Relaxed structures: P63/mmc SrCuAs(10-10) on P-4m2 InGaAs2(001) [zincblende (100)]

2 cells of SrCuAs(10-10) on 4 of InGaAs2(001), with [1-210] along [010]; the film is strained by −2.7% and −3.0% in the plane and +1.4% along its normal. The learned potential PET-MAD placed the film on the substrate, for up to three pairs of terminations. DFT then relaxed up to 6 Å on each side of the interface, with the rest of the substrate held and the rest of the film rigid, and the same atoms of each slab alone.

The interface (56 As, 24 Cu, 16 Ga, 16 In and 24 Sr atoms), relaxed in r2SCAN+rVV10:
136
Lattice="0 8.2574 0 -8.2574 0 0 0 0 60.48" pbc="T T F"
As -2.068 0.227 7.504
Ga -6.193 2.06 7.472
As -2.066 3.893 7.505
As -6.197 4.356 7.504
Ga -2.064 6.188 7.472
As -6.195 8.022 7.505
In -4.131 4.124 9.192
In -0.003 4.122 9.195
In -4.131 8.251 9.195
In -0.003 8.253 9.192
As -4.124 2.06 10.813
As -0.003 2.058 10.813
As -8.253 6.189 10.813
As -4.132 6.186 10.813
Ga -6.193 2.064 12.166
Ga -2.064 2.064 12.166
Ga -6.193 6.193 12.166
Ga -2.064 6.193 12.166
As -6.193 0 13.529
As -2.064 0 13.529
As -6.193 4.129 13.529
As -2.064 4.129 13.529
In -4.129 0 15.131
In 0 0 15.131
In -4.129 4.129 15.131
In 0 4.129 15.131
As -4.129 2.064 16.733
As 0 2.064 16.733
As -4.129 6.193 16.733
As 0 6.193 16.733
Ga -6.193 2.064 18.095
Ga -2.064 2.064 18.095
Ga -6.193 6.193 18.095
Ga -2.064 6.193 18.095
As -6.193 0 19.458
As -2.064 0 19.458
As -6.193 4.129 19.458
As -2.064 4.129 19.458
In -4.129 0 21.06
In 0 0 21.06
In -4.129 4.129 21.06
In 0 4.129 21.06
As -4.129 2.064 22.662
As 0 2.064 22.662
As -4.129 6.193 22.662
As 0 6.193 22.662
Ga -6.193 2.064 24.024
Ga -2.064 2.064 24.024
Ga -6.193 6.193 24.024
Ga -2.064 6.193 24.024
As -6.091 0.007 25.371
As -2.075 0.011 25.412
As -6.185 4.122 25.376
As -2.153 4.115 25.399
In -8.172 0.089 26.887
In -0.039 3.962 26.895
In -4.106 0.12 27.098
In -4.196 4.042 27.078
As -8.255 6.1 28.476
As -3.961 6.199 28.55
As -7.991 2.106 28.744
As -4.355 2.087 28.787
Cu -0.63 8.239 29.423
Ga -2.074 2.212 29.635
Ga -6.125 6.18 29.577
Cu -1.985 6.157 29.831
As -2.091 0.049 31.238
As -2.003 4.165 31.208
Sr -8.121 2.101 32.135
Sr -4.187 2.115 32.131
Sr -8.154 6.216 32.2
Sr -4.14 6.205 32.181
As -6.139 0.029 33.53
As -6.149 4.159 33.541
Cu -1.971 0.038 33.593
Cu -2.011 4.138 33.562
Cu -6.141 2.09 34.747
As -2.012 2.092 34.766
Cu -6.138 6.225 34.753
As -2.012 6.214 34.757
Sr -8.196 0.028 35.978
Sr -4.075 0.028 35.968
Sr -8.203 4.155 35.972
Sr -4.076 4.155 35.969
As -6.137 2.092 37.224
Cu -2.009 2.092 37.219
As -6.137 6.221 37.224
Cu -2.009 6.221 37.219
Cu -6.138 0.028 38.478
As -2.009 0.028 38.472
Cu -6.138 4.157 38.478
As -2.009 4.156 38.472
Sr -8.202 2.092 39.712
Sr -4.073 2.092 39.711
Sr -8.202 6.221 39.712
Sr -4.073 6.221 39.711
Cu -2.009 0.028 40.945
Cu -2.009 4.157 40.945
As -6.137 0.028 40.95
As -6.137 4.156 40.95
Cu -6.138 2.092 42.204
As -2.009 2.092 42.199
Cu -6.138 6.221 42.204
As -2.009 6.221 42.199
Sr -8.202 0.028 43.438
Sr -4.073 0.028 43.437
Sr -8.202 4.157 43.438
Sr -4.073 4.157 43.437
As -6.137 2.092 44.676
Cu -2.009 2.092 44.671
As -6.137 6.221 44.676
Cu -2.009 6.221 44.671
Cu -6.138 0.028 45.931
As -2.009 0.028 45.925
Cu -6.138 4.157 45.931
As -2.009 4.156 45.925
Sr -8.202 2.092 47.164
Sr -4.073 2.092 47.163
Sr -8.202 6.221 47.164
Sr -4.073 6.221 47.163
As -6.137 0.029 48.416
Cu -2.011 0.027 48.382
As -6.137 4.158 48.416
Cu -2.011 4.155 48.382
Cu -6.138 2.093 49.655
As -2.008 2.09 49.663
Cu -6.138 6.222 49.655
As -2.008 6.219 49.663
Sr -8.235 0.025 50.846
Sr -4.04 0.026 50.847
Sr -8.235 4.154 50.846
Sr -4.04 4.154 50.847
As -6.132 2.092 52.117
As -6.132 6.22 52.117
Cu -6.136 0.027 53.024
Cu -6.136 4.156 53.024

The strained slab of P63/mmc SrCuAs(10-10) alone (24 As, 24 Cu and 24 Sr atoms), relaxed in r2SCAN+rVV10:
72
Lattice="0 8.2574 0 -8.2574 0 0 0 0 36" pbc="T T F"
Cu -2.008 2.091 6.564
Cu -2.007 6.219 6.564
As -2.007 0.026 7.458
As -2.007 4.155 7.458
Sr -8.173 2.09 8.718
Sr -4.097 2.09 8.72
Sr -8.173 6.218 8.719
Sr -4.098 6.218 8.719
As -6.136 0.025 9.931
Cu -2.006 0.025 9.914
As -6.136 4.154 9.931
Cu -2.006 4.154 9.914
Cu -6.135 2.09 11.196
As -2.006 2.09 11.162
Cu -6.135 6.218 11.196
As -2.006 6.218 11.162
Sr -8.198 0.025 12.41
Sr -4.072 0.025 12.41
Sr -8.198 4.154 12.411
Sr -4.072 4.154 12.41
As -6.135 2.09 13.644
Cu -2.006 2.09 13.639
As -6.135 6.218 13.644
Cu -2.006 6.219 13.639
Cu -6.135 0.026 14.898
As -2.006 0.025 14.892
Cu -6.135 4.154 14.898
As -2.006 4.154 14.892
Sr -8.199 2.09 16.132
Sr -4.071 2.09 16.131
Sr -8.199 6.219 16.132
Sr -4.071 6.219 16.131
As -6.135 0.025 17.37
Cu -2.006 0.026 17.365
As -6.135 4.154 17.37
Cu -2.006 4.154 17.365
Cu -6.135 2.09 18.624
As -2.006 2.09 18.618
Cu -6.135 6.219 18.624
As -2.006 6.218 18.618
Sr -8.199 0.026 19.858
Sr -4.071 0.026 19.857
Sr -8.199 4.155 19.858
Sr -4.071 4.154 19.857
As -6.135 2.09 21.096
Cu -2.006 2.09 21.091
As -6.135 6.218 21.096
Cu -2.006 6.219 21.091
As -2.006 0.025 22.345
As -2.006 4.154 22.345
Cu -6.135 0.026 22.35
Cu -6.135 4.154 22.35
Sr -8.199 2.09 23.584
Sr -4.071 2.09 23.584
Sr -8.199 6.219 23.584
Sr -4.071 6.219 23.584
As -6.134 0.027 24.836
Cu -2.008 0.025 24.802
As -6.134 4.156 24.836
Cu -2.008 4.153 24.802
Cu -6.135 2.091 26.075
As -2.005 2.088 26.083
Cu -6.135 6.22 26.075
As -2.005 6.217 26.083
Sr -8.232 0.023 27.266
Sr -4.037 0.023 27.267
Sr -8.232 4.152 27.266
Sr -4.037 4.152 27.267
As -6.129 2.09 28.537
As -6.129 6.218 28.537
Cu -6.133 0.025 29.444
Cu -6.133 4.154 29.444

The interface (56 As, 24 Cu, 16 Ga, 16 In and 24 Sr atoms), relaxed in r2SCAN+rVV10:
136
Lattice="0 8.2574 0 -8.2574 0 0 0 0 60.48" pbc="T T F"
In 0 0.005 7.619
In -4.129 4.133 7.619
As -4.127 1.664 7.87
As 0.001 2.473 7.868
As -8.255 5.793 7.87
As -4.128 6.602 7.868
Ga -6.194 2.063 9.32
Ga -2.065 2.064 9.319
Ga -6.193 6.193 9.319
Ga -2.065 6.191 9.32
As -6.18 4.128 10.716
As -2.076 4.127 10.717
As -6.205 8.255 10.717
As -2.051 8.256 10.716
In -4.129 0 12.314
In 0 0 12.314
In -4.129 4.129 12.314
In 0 4.129 12.314
As -4.129 2.064 13.916
As 0 2.064 13.916
As -4.129 6.193 13.916
As 0 6.193 13.916
Ga -6.193 2.064 15.278
Ga -2.064 2.064 15.278
Ga -6.193 6.193 15.278
Ga -2.064 6.193 15.278
As -6.193 0 16.641
As -2.064 0 16.641
As -6.193 4.129 16.641
As -2.064 4.129 16.641
In -4.129 0 18.243
In 0 0 18.243
In -4.129 4.129 18.243
In 0 4.129 18.243
As -4.129 2.064 19.845
As 0 2.064 19.845
As -4.129 6.193 19.845
As 0 6.193 19.845
Ga -6.193 2.064 21.208
Ga -2.064 2.064 21.208
Ga -6.193 6.193 21.208
Ga -2.064 6.193 21.208
As -6.193 0 22.57
As -2.064 0 22.57
As -6.193 4.129 22.57
As -2.064 4.129 22.57
In -4.129 0 24.172
In 0 0 24.172
In -4.129 4.129 24.172
In 0 4.129 24.172
As -4.127 2.045 25.718
As -8.256 2.084 25.718
As -4.129 6.21 25.834
As 0 6.176 25.834
Ga -6.191 2.064 27.06
Ga -2.063 2.066 27.059
Ga -6.193 6.194 27.236
Ga -2.065 6.194 27.236
As -6.65 0.209 28.667
As -1.609 0.208 28.666
As -5.737 3.923 28.665
As -2.521 3.922 28.665
In -4.129 0.121 29.243
In 0 4.011 29.241
Cu -6.189 6.195 29.703
Cu -2.06 6.193 29.704
As -8.253 6.079 31.044
As -4.124 6.308 31.043
Sr -6.259 0.047 32.113
Sr -1.99 0.049 32.11
Sr -6.119 4.08 32.109
Sr -2.131 4.081 32.112
As -4.125 2.034 33.377
As -8.253 2.095 33.377
Cu -8.253 6.131 33.44
Cu -4.125 6.255 33.439
Cu -6.189 2.065 34.633
Cu -2.06 2.064 34.633
As -6.189 6.193 34.628
As -2.06 6.193 34.628
Sr -8.253 0.004 35.861
Sr -4.125 0.01 35.871
Sr -8.253 4.119 35.871
Sr -4.125 4.125 35.861
As -6.189 2.064 37.099
As -2.06 2.064 37.099
Cu -6.189 6.194 37.094
Cu -2.06 6.194 37.094
As -8.253 6.193 38.347
As -4.125 6.193 38.347
Cu -8.253 2.064 38.353
Cu -4.125 2.064 38.353
Sr -6.189 0 39.586
Sr -2.06 0 39.586
Sr -6.189 4.129 39.587
Sr -2.061 4.129 39.587
As -8.253 2.064 40.825
As -4.125 2.064 40.825
Cu -8.253 6.194 40.82
Cu -4.125 6.194 40.82
Cu -6.189 2.064 42.079
Cu -2.06 2.064 42.079
As -6.189 6.193 42.073
As -2.06 6.193 42.073
Sr -8.253 0 43.312
Sr -4.125 0 43.312
Sr -8.254 4.129 43.313
Sr -4.125 4.129 43.313
Cu -6.189 6.194 44.546
Cu -2.06 6.194 44.546
As -6.189 2.064 44.551
As -2.06 2.064 44.551
Cu -8.253 2.064 45.805
Cu -4.125 2.064 45.805
As -8.253 6.193 45.799
As -4.125 6.193 45.799
Sr -6.189 0 47.038
Sr -2.06 0 47.038
Sr -6.189 4.129 47.039
Sr -2.061 4.129 47.039
As -8.255 2.063 48.291
As -4.126 2.063 48.291
Cu -8.252 6.195 48.257
Cu -4.123 6.195 48.257
Cu -6.19 2.065 49.53
Cu -2.062 2.065 49.53
As -6.187 6.192 49.538
As -2.058 6.192 49.538
Sr -8.251 4.162 50.721
Sr -4.122 4.162 50.721
Sr -8.251 8.224 50.721
Sr -4.122 8.224 50.721
As -6.189 2.059 51.992
As -2.06 2.059 51.992
Cu -8.253 2.062 52.899
Cu -4.124 2.062 52.899
